Relaxed structures from a DFT study of Co at the coincidence interface of Ir(111) with O-terminated α-quartz SiO2(0001)

They can include metastable forms and reference structures, such as a clean host or a free molecule. Learned potentials proposed many of the starting structures, and made any amorphous part.

A slab (Ir77O48Si20), relaxed in r2SCAN with the first 25 atoms held:
145
Lattice="9.5154 2.3545 0 -6.7967 7.0634 0 0 0 35.48" pbc="T T F"
Si 3.661 5.94 15.06
Si 1.976 1.242 15.155
Si 6.921 3.018 15.202
Si -1.114 5.531 15.216
O 3.867 4.544 15.885
O -5.101 6.904 15.916
O 6.925 4.425 15.984
O 2.847 6.952 16.038
O -1.066 4.178 16.082
O 1.692 2.418 16.311
O -1.355 6.789 16.251
O 6.952 1.861 16.377
Ir 4.201 4.455 17.87
Ir -5.232 6.776 17.913
Ir 0.219 2.044 17.989
Ir 2.89 2.078 17.992
Ir 5.61 2.068 18.002
Ir 8.272 2.054 17.991
Ir -3.904 4.432 18.013
Ir -1.19 4.361 18.028
Ir 1.52 4.444 18.036
Ir 6.935 4.45 17.953
Ir -2.529 6.747 17.958
Ir 0.112 6.715 18.015
Ir 2.864 6.812 17.964
O -1.036 1.631 6.499
O 3.73 2.912 6.5
O -4.231 4.865 6.527
O 0.681 6.345 6.508
O -1.398 2.829 7.512
O -4.854 6.013 7.46
O 0.127 7.463 7.523
O 3.147 3.933 7.601
Si -0.585 1.526 8.05
Si 4.143 2.726 8.054
Si -3.879 4.883 8.108
Si 0.963 6.188 8.093
O 0.943 1.61 8.49
O 5.609 3.06 8.578
O -2.446 5.328 8.645
O 2.397 6.425 8.741
O 3.528 1.546 8.963
O 0.174 5.122 9.007
O 8.187 2.909 9.091
O 4.989 6.159 9.126
Si 2.061 1.342 9.617
Si 6.707 2.781 9.725
Si -1.277 5.023 9.71
Si 3.527 6.045 9.821
O -4.83 6.918 10.246
O -1.457 3.535 10.307
O -0.255 8.361 10.317
O 3.3 4.566 10.438
O 1.866 2.395 10.828
O 6.533 3.853 10.931
O -1.367 6.076 10.933
O 3.447 7.109 11.031
Si -2.21 2.788 11.529
Si -5.529 6.186 11.521
Si -0.685 7.408 11.543
Si 2.509 3.681 11.555
O -6.774 7.065 12.049
O 1.282 4.505 12.215
O -3.247 3.761 12.279
O 0.666 7.043 12.356
O -1.78 8.109 12.484
O -1.095 2.331 12.594
O 3.566 3.223 12.683
O -4.462 6.011 12.726
Si -0.341 1.058 13.213
Si 1.255 5.796 13.2
Si -3.582 4.847 13.436
Si 4.416 2.134 13.512
O 2.784 5.939 13.696
O 1.01 1.569 13.916
O -2.245 5.497 14.062
O 8.233 2.72 14.317
O 5.638 2.867 14.253
O 0.323 5.648 14.501
O 3.489 1.397 14.611
O 5.12 6.504 14.638
Ir -1.186 1.3 20.094
Ir 4.236 1.305 20.113
Ir 5.588 3.658 20.102
Ir -3.913 6.014 20.117
Ir 1.524 6.012 20.107
Ir 4.23 6.009 20.132
Ir 2.893 8.37 20.091
Ir 1.523 1.276 20.185
Ir -2.569 3.628 20.154
Ir 0.167 3.648 20.192
Ir 2.908 3.648 20.175
Ir -1.209 5.982 20.186
Ir 0.159 8.353 20.215
Ir -1.204 2.844 22.348
Ir 0.159 0.492 22.359
Ir 4.248 2.849 22.36
Ir 6.961 2.843 22.38
Ir 1.53 2.85 22.375
Ir -2.56 5.216 22.373
Ir 0.158 5.209 22.371
Ir 2.887 5.214 22.362
Ir 5.599 5.199 22.373
Ir -3.914 7.553 22.356
Ir -1.188 7.567 22.391
Ir 1.523 7.558 22.354
Ir 4.238 7.553 22.381
Ir 0.169 2.064 24.59
Ir 2.885 2.071 24.597
Ir 5.622 2.062 24.628
Ir 8.304 2.057 24.62
Ir -3.917 4.42 24.597
Ir -1.198 4.416 24.593
Ir 1.52 4.418 24.591
Ir 4.241 4.422 24.593
Ir 6.966 4.397 24.605
Ir -5.272 6.774 24.587
Ir -2.541 6.79 24.608
Ir 0.16 6.797 24.618
Ir 2.861 6.784 24.601
Ir -1.196 1.243 26.792
Ir 1.533 1.28 26.785
Ir 4.279 1.303 26.791
Ir -2.553 3.638 26.793
Ir 0.157 3.632 26.779
Ir 2.881 3.646 26.788
Ir 5.628 3.615 26.797
Ir -3.918 5.994 26.799
Ir -1.185 6.032 26.796
Ir 1.489 6.018 26.783
Ir 4.236 5.989 26.81
Ir 2.845 8.336 26.791
Ir 0.15 0.48 28.937
Ir -1.187 2.849 28.949
Ir 4.269 2.849 28.938
Ir 6.973 2.798 28.88
Ir 0.156 5.228 28.935
Ir -1.15 7.601 28.879
Ir 1.47 7.579 28.877
Ir 1.523 2.857 28.953
Ir -2.554 5.202 28.954
Ir 2.874 5.2 28.953
Ir 5.599 5.215 28.957
Ir -3.916 7.568 28.952
Ir 4.251 7.565 28.959

A slab (Ir77O48Si20), relaxed in r2SCAN with the first 25 atoms held:
145
Lattice="9.5154 2.3545 0 -6.7967 7.0634 0 0 0 35.48" pbc="T T F"
Si 3.661 5.94 15.06
Si 1.976 1.242 15.155
Si 6.921 3.018 15.202
Si -1.114 5.531 15.216
O 3.867 4.544 15.885
O -5.101 6.904 15.916
O 6.925 4.425 15.984
O 2.847 6.952 16.038
O -1.066 4.178 16.082
O 1.692 2.418 16.311
O -1.355 6.789 16.251
O 6.952 1.861 16.377
Ir 4.201 4.455 17.87
Ir -5.232 6.776 17.913
Ir 0.219 2.044 17.989
Ir 2.89 2.078 17.992
Ir 5.61 2.068 18.002
Ir 8.272 2.054 17.991
Ir -3.904 4.432 18.013
Ir -1.19 4.361 18.028
Ir 1.52 4.444 18.036
Ir 6.935 4.45 17.953
Ir -2.529 6.747 17.958
Ir 0.112 6.715 18.015
Ir 2.864 6.812 17.964
O -1.037 1.633 6.498
O 3.727 2.915 6.5
O -4.232 4.866 6.527
O 0.682 6.342 6.507
O -1.399 2.83 7.513
O -4.855 6.013 7.462
O 0.126 7.46 7.522
O 3.144 3.934 7.603
Si -0.587 1.526 8.05
Si 4.141 2.727 8.054
Si -3.88 4.881 8.108
Si 0.962 6.186 8.093
O 0.941 1.609 8.49
O 5.607 3.06 8.577
O -2.447 5.327 8.646
O 2.395 6.426 8.742
O 3.526 1.545 8.961
O 0.173 5.121 9.006
O 8.184 2.907 9.09
O 4.988 6.157 9.125
Si 2.059 1.341 9.617
Si 6.705 2.781 9.724
Si -1.277 5.021 9.71
Si 3.526 6.044 9.821
O -4.831 6.917 10.246
O -1.457 3.533 10.307
O -0.257 8.361 10.316
O 3.299 4.565 10.437
O 1.864 2.394 10.827
O 6.531 3.852 10.931
O -1.367 6.075 10.933
O 3.449 7.107 11.032
Si -2.21 2.787 11.529
Si -5.529 6.185 11.521
Si -0.685 7.406 11.542
Si 2.509 3.679 11.554
O -6.774 7.063 12.05
O 1.282 4.502 12.217
O -3.247 3.76 12.28
O 0.668 7.041 12.354
O -1.778 8.106 12.487
O -1.097 2.328 12.595
O 3.567 3.22 12.681
O -4.461 6.011 12.726
Si -0.341 1.057 13.213
Si 1.255 5.795 13.2
Si -3.582 4.847 13.436
Si 4.417 2.132 13.512
O 2.785 5.937 13.696
O 1.01 1.568 13.916
O -2.245 5.497 14.062
O 8.233 2.719 14.318
O 5.638 2.867 14.253
O 0.323 5.649 14.5
O 3.489 1.397 14.612
O 5.12 6.504 14.638
Ir -1.188 1.298 20.097
Ir 4.239 1.305 20.115
Ir 5.586 3.657 20.106
Ir -3.91 6.011 20.123
Ir 1.524 6.015 20.111
Ir 4.231 6.014 20.141
Ir 2.893 8.374 20.095
Ir 1.533 1.281 20.171
Ir -2.57 3.628 20.16
Ir 0.167 3.637 20.179
Ir 2.902 3.655 20.16
Ir -1.206 5.981 20.189
Ir 0.159 8.354 20.214
Ir -1.2 2.848 22.347
Ir 0.165 0.499 22.351
Ir 1.529 2.85 22.386
Ir 6.961 2.849 22.381
Ir 4.24 2.85 22.352
Ir -2.551 5.208 22.383
Ir 0.163 5.202 22.363
Ir 2.888 5.209 22.36
Ir 5.59 5.196 22.385
Ir -3.919 7.554 22.355
Ir -1.192 7.564 22.392
Ir 1.527 7.557 22.355
Ir 4.241 7.562 22.391
Ir 0.17 2.071 24.595
Ir 2.878 2.069 24.602
Ir 5.597 2.069 24.605
Ir 8.322 2.075 24.597
Ir -3.917 4.42 24.614
Ir -1.197 4.42 24.597
Ir 1.526 4.414 24.596
Ir 4.243 4.418 24.597
Ir 6.965 4.42 24.597
Ir -5.275 6.775 24.591
Ir -2.559 6.778 24.6
Ir 0.168 6.773 24.597
Ir 2.881 6.772 24.594
Ir -1.167 1.303 26.805
Ir 4.213 1.297 26.804
Ir -2.553 3.643 26.79
Ir 5.603 3.64 26.789
Ir -3.92 5.994 26.797
Ir -1.194 5.995 26.785
Ir 1.527 5.961 26.798
Ir 4.239 5.987 26.804
Ir 0.167 8.347 26.812
Ir 2.883 8.346 26.781
Ir 1.517 1.322 26.864
Ir 0.2 3.627 26.851
Ir 2.853 3.612 26.865
Ir 0.134 0.463 28.943
Ir 4.292 2.844 28.943
Ir -1.236 2.857 28.947
Ir 0.15 5.248 28.942
Ir 6.954 2.877 28.979
Ir -2.536 5.226 28.968
Ir 2.907 5.242 28.954
Ir 5.61 5.188 28.969
Ir -3.895 7.522 28.951
Ir -1.208 7.541 28.977
Ir 1.548 7.559 28.977
Ir 4.221 7.566 28.972

A slab (CoIr77O48Si20, net moment 3.1 μB), relaxed in r2SCAN with the first 25 atoms held:
146
Lattice="9.5154 2.3545 0 -6.7967 7.0634 0 0 0 35.48" pbc="T T F"
Si 3.661 5.939 15.06
Si 1.976 1.242 15.155
Si 6.921 3.018 15.202
Si -1.114 5.531 15.216
O 3.867 4.544 15.885
O -5.101 6.904 15.916
O 6.925 4.425 15.984
O 2.847 6.952 16.038
O -1.066 4.178 16.082
O 1.692 2.418 16.311
O -1.355 6.789 16.251
O 6.952 1.861 16.377
Ir 4.201 4.455 17.87
Ir -5.232 6.776 17.913
Ir 0.219 2.044 17.989
Ir 2.89 2.078 17.992
Ir 5.61 2.068 18.002
Ir 8.272 2.054 17.991
Ir -3.903 4.432 18.013
Ir -1.19 4.361 18.028
Ir 1.52 4.444 18.036
Ir 6.935 4.45 17.953
Ir -2.529 6.747 17.958
Ir 0.112 6.715 18.015
Ir 2.864 6.812 17.964
O -1.041 1.633 6.5
O 3.728 2.912 6.501
O -4.229 4.853 6.525
O 0.681 6.344 6.507
O -1.398 2.83 7.514
O -4.852 6.003 7.454
O 0.127 7.461 7.523
O 3.146 3.932 7.602
Si -0.586 1.526 8.05
Si 4.143 2.725 8.054
Si -3.879 4.875 8.106
Si 0.963 6.186 8.092
O 0.944 1.607 8.486
O 5.61 3.058 8.576
O -2.447 5.324 8.645
O 2.396 6.424 8.741
O 3.527 1.545 8.963
O 0.173 5.12 9.005
O 8.187 2.909 9.093
O 4.988 6.154 9.126
Si 2.06 1.339 9.615
Si 6.707 2.781 9.725
Si -1.277 5.021 9.709
Si 3.526 6.042 9.821
O -4.832 6.914 10.244
O -1.455 3.533 10.308
O -0.254 8.362 10.318
O 3.296 4.564 10.436
O 1.862 2.391 10.827
O 6.53 3.854 10.93
O -1.367 6.076 10.93
O 3.448 7.105 11.032
Si -2.21 2.787 11.529
Si -5.529 6.184 11.52
Si -0.683 7.405 11.542
Si 2.508 3.676 11.554
O -6.774 7.063 12.049
O 1.282 4.498 12.219
O -3.247 3.761 12.279
O 0.67 7.037 12.351
O -1.775 8.103 12.489
O -1.098 2.327 12.595
O 3.569 3.217 12.678
O -4.462 6.011 12.725
Si -0.341 1.056 13.212
Si 1.255 5.792 13.2
Si -3.583 4.847 13.436
Si 4.418 2.131 13.511
O 2.785 5.935 13.696
O 1.009 1.568 13.916
O -2.246 5.497 14.062
O 8.232 2.718 14.317
O 5.637 2.868 14.254
O 0.323 5.649 14.5
O 3.488 1.397 14.611
O 5.119 6.504 14.637
Ir -1.186 1.299 20.095
Ir 4.237 1.305 20.114
Ir 5.588 3.657 20.104
Ir -3.913 6.014 20.117
Ir 1.525 6.013 20.108
Ir 4.231 6.009 20.133
Ir 2.893 8.37 20.093
Ir 1.528 1.278 20.18
Ir -2.568 3.629 20.154
Ir 0.166 3.643 20.187
Ir 2.905 3.652 20.169
Ir -1.208 5.981 20.187
Ir 0.159 8.353 20.215
Ir 0.164 0.496 22.352
Ir -1.203 2.846 22.35
Ir 1.53 2.85 22.38
Ir 6.961 2.845 22.382
Ir 4.243 2.85 22.354
Ir -2.56 5.214 22.373
Ir 0.16 5.203 22.364
Ir 2.889 5.212 22.364
Ir 5.598 5.199 22.373
Ir -3.916 7.552 22.359
Ir -1.188 7.565 22.393
Ir 1.525 7.557 22.356
Ir 4.24 7.553 22.381
Ir 0.167 2.065 24.595
Ir 2.885 2.068 24.602
Ir 5.61 2.065 24.613
Ir 8.315 2.066 24.606
Ir -3.916 4.419 24.6
Ir -1.197 4.418 24.598
Ir 1.523 4.419 24.595
Ir 4.243 4.419 24.598
Ir 6.964 4.409 24.601
Ir -5.274 6.774 24.591
Ir -2.55 6.781 24.605
Ir 0.164 6.783 24.604
Ir 2.874 6.779 24.598
Ir -1.194 1.265 26.799
Ir 1.523 1.28 26.798
Ir 4.26 1.291 26.797
Ir -2.555 3.634 26.798
Ir 0.164 3.639 26.791
Ir 2.885 3.637 26.801
Ir 5.616 3.626 26.803
Ir -3.912 5.992 26.805
Ir -1.19 6.012 26.803
Ir 1.508 6.005 26.791
Ir 4.236 5.992 26.815
Co 0.166 8.346 26.811
Ir 2.864 8.34 26.798
Ir 6.967 2.825 28.943
Ir -1.169 7.579 28.941
Ir 1.499 7.571 28.94
Ir 0.16 0.49 28.959
Ir -1.19 2.85 28.96
Ir 4.256 2.85 28.959
Ir 1.524 2.857 28.967
Ir -2.552 5.206 28.965
Ir 0.162 5.213 28.958
Ir 2.878 5.203 28.965
Ir 5.604 5.212 28.967
Ir -3.914 7.563 28.963
Ir 4.247 7.563 28.969

A slab (CoIr77O48Si20, net moment 2.5 μB), relaxed in r2SCAN with the first 25 atoms held:
146
Lattice="9.5154 2.3545 0 -6.7967 7.0634 0 0 0 35.48" pbc="T T F"
Si 3.661 5.939 15.06
Si 1.976 1.242 15.155
Si 6.921 3.018 15.202
Si -1.114 5.531 15.216
O 3.867 4.544 15.885
O -5.101 6.904 15.916
O 6.925 4.425 15.984
O 2.847 6.952 16.038
O -1.066 4.178 16.082
O 1.692 2.418 16.311
O -1.355 6.789 16.251
O 6.952 1.861 16.377
Ir 4.201 4.455 17.87
Ir -5.232 6.776 17.913
Ir 0.219 2.044 17.989
Ir 2.89 2.078 17.992
Ir 5.61 2.068 18.002
Ir 8.272 2.054 17.991
Ir -3.903 4.432 18.013
Ir -1.19 4.361 18.028
Ir 1.52 4.444 18.036
Ir 6.935 4.45 17.953
Ir -2.529 6.747 17.958
Ir 0.112 6.715 18.015
Ir 2.864 6.812 17.964
O -1.041 1.635 6.499
O 3.725 2.917 6.5
O -4.229 4.86 6.526
O 0.685 6.34 6.506
O -1.403 2.83 7.515
O -4.854 6.009 7.457
O 0.128 7.46 7.518
O 3.142 3.935 7.605
Si -0.589 1.526 8.05
Si 4.139 2.727 8.053
Si -3.88 4.88 8.107
Si 0.963 6.186 8.092
O 0.94 1.608 8.488
O 5.606 3.059 8.576
O -2.448 5.328 8.647
O 2.394 6.427 8.744
O 3.524 1.544 8.96
O 0.172 5.122 9.006
O 8.184 2.906 9.089
O 4.988 6.157 9.125
Si 2.058 1.341 9.615
Si 6.704 2.78 9.724
Si -1.278 5.021 9.71
Si 3.526 6.044 9.822
O -4.832 6.916 10.245
O -1.457 3.533 10.307
O -0.258 8.36 10.317
O 3.298 4.565 10.436
O 1.864 2.393 10.826
O 6.531 3.853 10.929
O -1.367 6.074 10.934
O 3.449 7.106 11.033
Si -2.211 2.787 11.528
Si -5.529 6.185 11.521
Si -0.685 7.406 11.543
Si 2.509 3.678 11.554
O -6.774 7.063 12.05
O 1.282 4.501 12.216
O -3.247 3.76 12.279
O 0.668 7.04 12.353
O -1.777 8.105 12.488
O -1.097 2.328 12.594
O 3.567 3.219 12.68
O -4.461 6.012 12.726
Si -0.341 1.056 13.213
Si 1.255 5.794 13.2
Si -3.582 4.847 13.436
Si 4.417 2.132 13.512
O 2.785 5.936 13.696
O 1.009 1.568 13.915
O -2.245 5.496 14.062
O 8.233 2.719 14.317
O 5.637 2.867 14.254
O 0.323 5.649 14.5
O 3.489 1.397 14.612
O 5.119 6.504 14.637
Ir -1.187 1.297 20.097
Ir 4.239 1.306 20.116
Ir 5.588 3.658 20.106
Ir -3.91 6.012 20.12
Ir 1.524 6.014 20.111
Ir 4.231 6.012 20.137
Ir 2.893 8.372 20.095
Ir 1.533 1.28 20.174
Ir -2.569 3.628 20.156
Ir 0.167 3.637 20.182
Ir 2.902 3.655 20.163
Ir -1.207 5.981 20.189
Ir 0.159 8.354 20.215
Ir -1.2 2.848 22.35
Ir 0.165 0.498 22.352
Ir 1.53 2.85 22.386
Ir 4.241 2.85 22.353
Ir 6.961 2.849 22.382
Ir -2.555 5.211 22.378
Ir 0.163 5.202 22.364
Ir 2.889 5.21 22.363
Ir 5.594 5.198 22.379
Ir -3.918 7.553 22.358
Ir -1.191 7.563 22.393
Ir 1.527 7.557 22.356
Ir 4.241 7.557 22.386
Ir 0.167 2.067 24.598
Ir 2.883 2.067 24.604
Ir 5.599 2.068 24.607
Ir 8.322 2.073 24.599
Ir -3.916 4.419 24.609
Ir -1.202 4.421 24.592
Ir 1.525 4.418 24.599
Ir 4.248 4.422 24.592
Ir 6.964 4.42 24.598
Ir -5.273 6.768 24.586
Ir -2.558 6.776 24.602
Ir 0.167 6.774 24.6
Ir 2.883 6.773 24.596
Ir -1.184 1.291 26.806
Ir 1.522 1.299 26.824
Ir 4.232 1.286 26.804
Ir -2.554 3.641 26.803
Ir 0.18 3.631 26.817
Ir 2.87 3.627 26.826
Ir 5.597 3.641 26.802
Ir -3.917 5.992 26.81
Ir -1.192 5.988 26.8
Ir 1.526 5.981 26.798
Ir 4.239 5.989 26.818
Ir 0.167 8.346 26.82
Ir 2.887 8.35 26.794
Ir 0.154 0.5 28.965
Ir -1.198 2.85 28.966
Ir 4.251 2.841 28.965
Co 1.524 2.855 28.97
Ir 6.96 2.864 28.981
Ir -2.542 5.216 28.975
Ir 0.174 5.211 28.964
Ir 2.882 5.21 28.971
Ir 5.605 5.198 28.976
Ir -3.91 7.559 28.97
Ir -1.2 7.552 28.979
Ir 1.536 7.56 28.977
Ir 4.233 7.566 28.979

A slab (CoIr78O48Si20, net moment 2.5 μB), relaxed in r2SCAN with the first 25 atoms held:
147
Lattice="9.5154 2.3545 0 -6.7967 7.0634 0 0 0 35.48" pbc="T T F"
Si 3.661 5.939 15.06
Si 1.976 1.242 15.155
Si 6.921 3.018 15.202
Si -1.114 5.531 15.216
O 3.867 4.544 15.885
O -5.101 6.904 15.916
O 6.925 4.425 15.984
O 2.847 6.952 16.038
O -1.066 4.178 16.082
O 1.692 2.418 16.311
O -1.355 6.789 16.251
O 6.952 1.861 16.377
Ir 4.201 4.455 17.87
Ir -5.232 6.776 17.913
Ir 0.219 2.044 17.989
Ir 2.89 2.078 17.992
Ir 5.61 2.068 18.002
Ir 8.272 2.054 17.991
Ir -3.903 4.432 18.013
Ir -1.19 4.361 18.028
Ir 1.52 4.444 18.036
Ir 6.935 4.45 17.953
Ir -2.529 6.747 17.958
Ir 0.112 6.715 18.015
Ir 2.864 6.812 17.964
O -1.039 1.634 6.499
O 3.728 2.913 6.5
O -4.23 4.859 6.526
O 0.684 6.334 6.505
O -1.4 2.83 7.514
O -4.853 6.008 7.457
O 0.129 7.456 7.515
O 3.145 3.933 7.602
Si -0.587 1.526 8.05
Si 4.141 2.725 8.053
Si -3.879 4.879 8.107
Si 0.964 6.183 8.091
O 0.941 1.608 8.489
O 5.607 3.059 8.578
O -2.446 5.327 8.645
O 2.396 6.424 8.741
O 3.526 1.544 8.96
O 0.174 5.121 9.007
O 8.184 2.907 9.089
O 4.989 6.157 9.126
Si 2.059 1.34 9.616
Si 6.705 2.78 9.724
Si -1.277 5.021 9.71
Si 3.526 6.043 9.821
O -4.831 6.915 10.245
O -1.457 3.533 10.307
O -0.256 8.36 10.316
O 3.298 4.565 10.437
O 1.865 2.393 10.826
O 6.532 3.852 10.93
O -1.367 6.075 10.933
O 3.447 7.106 11.032
Si -2.211 2.787 11.529
Si -5.529 6.185 11.521
Si -0.684 7.406 11.542
Si 2.509 3.678 11.554
O -6.774 7.063 12.049
O 1.282 4.5 12.217
O -3.247 3.76 12.28
O 0.668 7.039 12.353
O -1.777 8.105 12.488
O -1.097 2.328 12.594
O 3.567 3.219 12.68
O -4.461 6.011 12.725
Si -0.341 1.056 13.213
Si 1.255 5.793 13.2
Si -3.582 4.846 13.436
Si 4.417 2.132 13.512
O 2.785 5.936 13.696
O 1.009 1.568 13.916
O -2.246 5.496 14.062
O 8.233 2.719 14.317
O 5.637 2.867 14.254
O 0.323 5.648 14.5
O 3.489 1.396 14.611
O 5.119 6.504 14.637
Ir -1.187 1.298 20.098
Ir 4.238 1.305 20.116
Ir 5.588 3.658 20.107
Ir -3.914 6.015 20.117
Ir 1.524 6.015 20.111
Ir 4.231 6.011 20.136
Ir 2.893 8.372 20.095
Ir 1.534 1.28 20.178
Ir -2.567 3.629 20.154
Ir 0.166 3.637 20.182
Ir 2.903 3.655 20.164
Ir -1.209 5.98 20.192
Ir 0.158 8.353 20.214
Ir 0.163 0.5 22.355
Ir -1.202 2.849 22.351
Ir 6.96 2.849 22.384
Ir 1.528 2.852 22.383
Ir 4.241 2.85 22.355
Ir -2.559 5.211 22.375
Ir 0.162 5.202 22.366
Ir 2.888 5.208 22.365
Ir 5.596 5.198 22.376
Ir -3.919 7.555 22.361
Ir -1.189 7.563 22.395
Ir 1.527 7.556 22.356
Ir 4.238 7.552 22.382
Ir 0.166 2.063 24.597
Ir 2.882 2.065 24.604
Ir 5.599 2.068 24.608
Ir 8.319 2.071 24.6
Ir -3.909 4.424 24.594
Ir -1.199 4.42 24.601
Ir 1.522 4.421 24.601
Ir 4.244 4.422 24.601
Ir 6.961 4.421 24.598
Ir -5.276 6.765 24.585
Ir -2.566 6.78 24.592
Ir 0.162 6.777 24.6
Ir 2.884 6.775 24.595
Ir -1.195 1.288 26.802
Ir 1.524 1.289 26.811
Ir 4.241 1.284 26.801
Ir -2.554 3.64 26.805
Ir 0.17 3.639 26.807
Ir 2.876 3.642 26.816
Ir 5.595 3.638 26.806
Ir -3.918 5.991 26.809
Ir -1.189 5.989 26.806
Ir 1.524 5.989 26.799
Ir 4.234 5.989 26.82
Ir 0.168 8.344 26.823
Ir 2.879 8.347 26.801
Ir 0.163 0.495 28.972
Ir -1.204 2.841 28.979
Ir 1.527 2.805 29.025
Ir 4.257 2.848 28.979
Ir 6.959 2.858 28.979
Ir -2.558 5.215 28.973
Ir 0.122 5.227 29.016
Ir 2.919 5.237 29.021
Ir 5.611 5.208 28.975
Ir -3.91 7.558 28.974
Ir -1.2 7.56 28.975
Ir 1.525 7.574 28.982
Ir 4.243 7.564 28.977
Co 1.52 4.423 30.858
